Relaxed structures from a DFT study of the aqueous equilibrium [Ru(H2O)6]³⁺ + CHN4⁻ ⇌ [Ru(CH2N4)(OH)(H2O)4]²⁺ + H2O; ligand, in any protonation state: tetrazolate

They can include metastable forms and fragments. Learned potentials proposed many of the starting structures.

A dissolved species (1 C, 11 H, 4 N, 5 O and 1 Ru atoms, charge +2, doublet), relaxed in B3LYP-D4 in a continuum of water:
22
pbc="F F F"
Ru -0.022 -0.824 -0.195
C 0.513 3.152 0.411
N 0.362 2.099 -0.369
N 0.225 1.061 0.473
N 0.288 1.416 1.715
N 0.468 2.727 1.685
H 0.652 4.186 0.101
O -2.139 -0.604 -0.141
O -0.079 -0.05 -2.105
O 1.858 -1.147 -0.268
O -0.191 -1.603 1.713
O -0.263 -2.821 -0.897
H 0.548 3.266 2.553
H -2.658 -1.29 -0.594
H -2.512 0.251 -0.415
H 0.435 -0.531 -2.777
H 0.202 0.888 -2.131
H 2.389 -0.347 -0.115
H 0.011 -2.553 1.788
H 0.29 -1.156 2.431
H 0.557 -3.191 -1.268
H -0.934 -2.929 -1.593

A dissolved species (1 C, 11 H, 4 N, 5 O and 1 Ru atoms, charge +2, doublet), relaxed in B3LYP-D4 in a continuum of water:
22
pbc="F F F"
Ru -0.029 -0.805 -0.275
C 0.57 2.597 1.854
N 0.411 1.291 1.767
N 0.24 1.051 0.456
N 0.29 2.128 -0.258
N 0.495 3.104 0.612
H 0.734 3.181 2.758
O -2.14 -0.636 -0.065
O -0.253 -0.106 -2.205
O 1.846 -1.093 -0.498
O -0.027 -1.506 1.662
O -0.294 -2.801 -0.973
H 0.574 4.078 0.302
H -2.675 -1.193 -0.655
H -2.539 0.251 -0.087
H 0.069 -0.702 -2.904
H 0.105 0.779 -2.401
H 2.387 -0.343 -0.197
H 0.438 -2.347 1.82
H 0.308 -0.854 2.309
H 0.502 -3.164 -1.401
H -1.012 -2.911 -1.62

A dissolved species (1 C, 11 H, 4 N, 5 O and 1 Ru atoms, charge +2, doublet), relaxed in B3LYP-D4 in a continuum of water:
22
pbc="F F F"
Ru -0.203 -0.702 -0.203
C 0.621 2.268 -0.291
N 1.343 3.077 0.487
N 1.802 2.4 1.544
N 1.375 1.197 1.427
N 0.638 1.079 0.299
H 0.123 2.541 -1.219
O -1.062 -2.576 -0.741
O 1.445 -1.392 -0.88
O -0.802 -0.046 -2.076
O 0.196 -1.328 1.723
O -2.099 -0.035 0.488
H 1.557 4.07 0.358
H -0.442 -3.322 -0.656
H -1.846 -2.827 -0.224
H 2.21 -0.841 -0.642
H -0.154 0.466 -2.591
H -1.112 -0.762 -2.66
H 0.866 -0.775 2.171
H 0.473 -2.256 1.818
H -2.123 0.466 1.322
H -2.804 -0.702 0.546

A dissolved species (1 C, 11 H, 4 N, 5 O and 1 Ru atoms, charge +2, doublet), relaxed in B3LYP-D4 in a continuum of water:
22
pbc="F F F"
Ru 0.434 -0.522 0.147
C -1.382 1.935 0.353
N -0.847 0.966 -0.377
N -1.305 1.103 -1.642
N -2.093 2.113 -1.707
N -2.151 2.64 -0.479
H -1.23 2.127 1.412
O 0.78 0.403 1.788
O -1.122 -1.606 0.961
O 0.002 -1.524 -1.678
O 1.8 -2.083 0.636
O 1.976 0.43 -0.842
H -0.357 -0.962 -2.388
H 2.873 0.187 -0.552
H 1.424 -2.806 1.168
H -0.875 -2.243 1.656
H 1.423 -0.084 2.332
H -2.724 3.465 -0.281
H -1.877 -1.1 1.309
H 1.948 1.403 -0.872
H 2.588 -1.785 1.124
H 0.715 -2.057 -2.069

A dissolved species (1 C, 11 H, 4 N, 5 O and 1 Ru atoms, charge +2, doublet), relaxed in B3LYP-D4 in a continuum of water:
22
pbc="F F F"
Ru -0.354 0.373 0.272
C 2.152 -1.971 -1.813
N 1.84 -0.782 -1.31
N 0.676 -1.005 -0.704
N 0.29 -2.264 -0.826
N 1.205 -2.895 -1.522
H 3.054 -2.178 -2.386
O -1.851 -1.033 0.685
O 0.628 -0.106 1.984
O -1.338 0.844 -1.443
O 1.163 1.747 -0.163
O -1.436 1.842 1.277
H -1.574 -1.911 0.354
H -2.04 -1.151 1.634
H 1.249 0.55 2.35
H 0.102 -0.468 2.72
H -2.304 0.717 -1.455
H -1.141 1.704 -1.856
H 0.862 2.524 -0.668
H 1.832 1.301 -0.724
H -2.069 1.558 1.96
H -0.946 2.603 1.635

A dissolved species (1 C, 11 H, 4 N, 5 O and 1 Ru atoms, charge +2, doublet), relaxed in B3LYP-D4 in a continuum of water:
22
pbc="F F F"
Ru 0.167 0.375 0.416
C -0.829 -2.384 -2.326
N -0.677 -2.028 -1.056
N -0.262 -0.765 -1.143
N -0.164 -0.364 -2.398
N -0.517 -1.368 -3.165
H -1.162 -3.367 -2.653
O 0.634 1.565 2.063
O 0.663 1.972 -0.845
O 2.08 -0.312 0.385
O -0.328 -1.243 1.643
O -1.749 1.053 0.444
H 0.236 1.334 2.921
H 0.566 2.531 1.963
H 0.56 1.7 -1.779
H 1.583 2.28 -0.758
H 2.324 -0.984 1.047
H 2.8 0.343 0.34
H -0.658 -1.972 1.075
H -1.031 -1.059 2.291
H -1.885 2.018 0.424
H -2.349 0.676 1.112

A dissolved species (1 C, 11 H, 4 N, 5 O and 1 Ru atoms, charge +2, doublet), relaxed in B3LYP-D4 in a continuum of water:
22
pbc="F F F"
Ru 0.177 -0.302 -0.464
C -1.326 1.602 2.735
N -1.126 0.48 2.054
N -0.453 0.892 0.981
N -0.248 2.198 1
N -0.79 2.67 2.098
H -1.853 1.658 3.685
O 1.93 -0.57 0.53
O 0.825 -1.566 -1.988
O 0.956 1.346 -1.498
O -0.613 -1.92 0.602
O -1.575 -0.031 -1.455
H 2.748 -0.261 0.101
H 1.908 1.282 -1.695
H 0.991 -2.499 -1.765
H -1.076 -1.572 1.393
H -2.188 -0.787 -1.511
H -1.269 -2.45 0.114
H 1.566 -1.265 -2.543
H -1.533 0.391 -2.332
H 0.846 2.154 -0.956
H 2.102 -1.45 0.912

A dissolved species (1 C, 11 H, 4 N, 5 O and 1 Ru atoms, charge +2, doublet), relaxed in B3LYP-D4 in a continuum of water:
22
pbc="F F F"
Ru -0.359 0.214 -0.196
C 2.485 -0.498 0.742
N 1.156 -0.411 0.942
N 0.926 -0.874 2.184
N 2.058 -1.22 2.703
N 3.061 -0.997 1.825
H 2.989 -0.198 -0.175
O -0.151 2.093 0.554
O -1.606 -0.233 1.418
O -0.565 -1.663 -0.946
O 0.913 0.751 -1.774
O -1.985 0.867 -1.323
H -0.748 2.355 1.279
H -0.103 2.831 -0.08
H -2.298 -0.889 1.219
H -1.04 -0.628 2.121
H -1.234 -2.241 -0.536
H -0.635 -1.761 -1.913
H 1.464 0.023 -2.113
H 0.455 1.117 -2.552
H -1.919 0.84 -2.294
H -2.863 0.52 -1.084

A dissolved species (1 C, 11 H, 4 N, 5 O and 1 Ru atoms, charge +2, doublet), relaxed in B3LYP-D4 in a continuum of water:
22
pbc="F F F"
Ru 0.307 0.195 0.576
C -0.284 -0.313 -2.406
N -0.673 0.191 -1.205
N -1.877 0.693 -1.352
N -2.174 0.485 -2.603
N -1.236 -0.127 -3.304
H 0.674 -0.795 -2.589
O -1.397 -0.487 1.515
O 1.363 0.195 2.425
O -0.199 2.027 0.795
O 2.103 0.738 -0.297
O 0.877 -1.834 0.29
H 0.997 0.788 3.105
H 0.241 -2.438 -0.131
H 0.207 2.418 1.587
H 2.345 0.337 -1.151
H -1.481 -0.23 2.451
H -3.071 0.782 -3.003
H 2.877 0.634 0.286
H 1.228 -2.301 1.067
H 1.425 -0.679 2.848
H -2.252 -0.279 1.096

A dissolved species (1 C, 11 H, 4 N, 5 O and 1 Ru atoms, charge +2, doublet), relaxed in B3LYP-D4 in a continuum of water:
22
pbc="F F F"
Ru 0.493 -0.045 -0.5
C -1.009 -0.454 2.145
N -0.944 0.08 0.932
N -2.069 0.807 0.744
N -2.809 0.736 1.789
N -2.167 -0.042 2.666
H -0.275 -1.096 2.625
O 1.511 -1.157 0.682
O -0.474 -1.656 -1.357
O 2.004 -0.109 -2
O 1.384 1.688 0.175
O -0.702 1.17 -1.775
H 2.319 1.788 -0.078
H 2.585 -0.89 -1.972
H 2.398 -1.348 0.332
H -1.043 -2.192 -0.777
H -0.253 1.878 -2.267
H -2.567 -0.248 3.586
H 1.332 1.873 1.129
H 0.102 -2.279 -1.835
H 1.658 -0.076 -2.909
H -1.474 1.572 -1.335

A dissolved species (1 C, 11 H, 4 N, 5 O and 1 Ru atoms, charge +2, doublet), relaxed in B3LYP-D4 in a continuum of water:
22
pbc="F F F"
Ru -0.158 0.461 0.707
C 0.418 -1.796 -2.62
N 0.153 -0.652 -2.019
N 0.166 -0.942 -0.707
N 0.422 -2.188 -0.473
N 0.581 -2.732 -1.67
H 0.496 -1.974 -3.691
O 0.119 1.95 -0.781
O 1.871 0.557 1.081
O -0.416 -0.815 2.11
O -2.172 0.516 0.268
O -0.545 1.954 2.171
H 0.796 -3.729 -1.769
H -0.457 2.733 -0.741
H 0.063 1.597 -1.69
H 2.169 1.369 1.528
H 2.471 0.418 0.326
H -0.241 -1.728 1.824
H -2.723 0.902 0.974
H -2.597 -0.322 0.014
H -0.392 1.649 3.083
H -0.023 2.769 2.075

A dissolved species (1 C, 11 H, 4 N, 5 O and 1 Ru atoms, charge +2, doublet), relaxed in B3LYP-D4 in a continuum of water:
22
pbc="F F F"
Ru -0.184 0.432 0.732
C 0.507 -1.909 -2.515
N 0.179 -0.76 -1.955
N 0.225 -0.997 -0.633
N 0.559 -2.215 -0.355
N 0.737 -2.795 -1.531
H 0.583 -2.124 -3.579
O -0.016 1.885 -0.804
O 1.83 0.692 1.102
O -0.34 -0.807 2.182
O -2.204 0.289 0.334
O -0.67 1.945 2.145
H 1.011 -3.78 -1.595
H -0.624 2.644 -0.775
H -0.062 1.511 -1.704
H 2.064 1.544 1.513
H 2.438 0.568 0.352
H -0.125 -1.718 1.92
H -2.47 0.101 -0.583
H -2.727 1.057 0.627
H -0.541 1.662 3.068
H -0.17 2.774 2.052

A dissolved species with 12 outer waters (1 C, 35 H, 4 N, 17 O and 1 Ru atoms, charge +2, doublet), relaxed in B3LYP-D4 in a continuum of water:
58
pbc="F F F"
Ru -0.281 0.071 0.226
C 1.42 2.58 -0.118
N 1.953 3.518 0.662
N 1.59 3.29 1.93
N 0.852 2.237 1.939
N 0.73 1.77 0.68
H 1.517 2.503 -1.198
O -1.361 -1.723 -0.25
O 1.232 -0.582 -0.854
O -1.217 1.022 -1.33
O 0.601 -0.794 1.88
O -1.908 0.693 1.399
H 2.569 4.343 0.406
H -0.727 -2.415 -0.562
H -1.788 -2.113 0.558
H 2.074 -0.302 -0.453
H -0.652 1.449 -2.046
H -1.923 0.47 -1.768
H 1.583 -0.588 1.862
H 0.533 -1.787 1.913
H -1.942 0.271 2.306
H -2.796 0.507 0.978
O 0.296 2.055 -3.216
H 0.758 1.219 -3.49
H -0.205 2.345 -3.993
O -3.832 -1.465 -4.602
H -4.244 -2.343 -4.639
H -3.086 -1.52 -5.22
O -4.27 0.313 0.205
H -4.822 -0.363 0.626
H -4.026 -0.061 -0.674
O -2.16 -2.866 2.066
H -1.278 -3.303 2.12
H -2.82 -3.574 2.103
O 0.813 -3.214 -0.854
H 1.038 -3.706 -1.657
H 1.167 -2.29 -0.961
O 3.14 -0.179 1.504
H 3.761 -0.916 1.607
H 3.511 0.556 2.051
O 1.52 -0.338 -3.51
H 1.394 -0.489 -2.534
H 0.965 -1.003 -3.945
O -3.117 -0.66 -2.085
H -2.604 -1.358 -1.629
H -3.353 -0.992 -2.985
O 0.473 -3.485 1.838
H 0.703 -3.612 0.888
H 1.114 -3.996 2.354
O -2.173 -0.641 3.681
H -2.181 -1.518 3.228
H -1.383 -0.653 4.243
O 3.545 5.632 0.127
H 4.251 5.451 -0.514
H 3.071 6.399 -0.235
O 4.158 1.906 2.986
H 4.349 1.657 3.904
H 3.471 2.59 3.055

A dissolved species with 12 outer waters (1 C, 35 H, 4 N, 17 O and 1 Ru atoms, charge +2, doublet), relaxed in B3LYP-D4 in a continuum of water:
58
pbc="F F F"
Ru -0.6 -0.041 0.373
C -0.435 3.453 2.51
N -0.282 2.795 1.373
N -0.619 1.528 1.658
N -0.963 1.386 2.901
N -0.853 2.588 3.444
H -0.258 4.514 2.673
O -2.268 0.725 -0.664
O 0.591 0.981 -0.913
O 0.903 -0.861 1.327
O -1.97 -1.003 1.564
O -0.583 -1.737 -0.891
H -1.082 2.749 4.471
H -2.552 0.09 -1.37
H -2.101 1.581 -1.156
H 0.831 0.547 -1.778
H 1.429 1.396 -0.545
H 1.112 -0.409 2.16
H -1.916 -2.024 1.597
H -2.002 -0.68 2.481
H 0.317 -1.943 -1.267
H -1.211 -1.642 -1.648
O -1.232 0.824 -4.147
H -0.329 0.51 -3.927
H -1.388 1.581 -3.538
O -2.481 -1.041 -2.682
H -3.219 -1.511 -3.096
H -2.104 -0.412 -3.359
O 1.864 -2.335 -1.835
H 1.904 -3.291 -1.607
H 2.473 -1.887 -1.2
O 0.242 4.178 -1.059
H 0.168 3.661 -0.224
H 1.1 3.928 -1.433
O 3.25 -0.881 0.061
H 2.402 -0.913 0.588
H 3.913 -1.34 0.598
O -1.786 2.821 -2.23
H -1.04 3.376 -1.879
H -2.514 3.435 -2.412
O 1.259 -0.099 -3.267
H 1.504 -1.011 -2.989
H 2.064 0.29 -3.641
O 1.811 -4.899 -0.816
H 1.167 -5.523 -1.187
H 2.638 -5.403 -0.746
O -1.775 -3.569 1.692
H -0.788 -3.692 1.609
H -2.157 -3.986 0.904
O -1.421 3.046 6.03
H -2.323 2.792 6.282
H -0.845 2.566 6.647
O 0.903 -3.594 1.557
H 0.971 -2.616 1.431
H 1.238 -4.002 0.732
O 2.91 1.847 -0.055
H 3.249 0.928 0.063
H 2.886 2.23 0.836
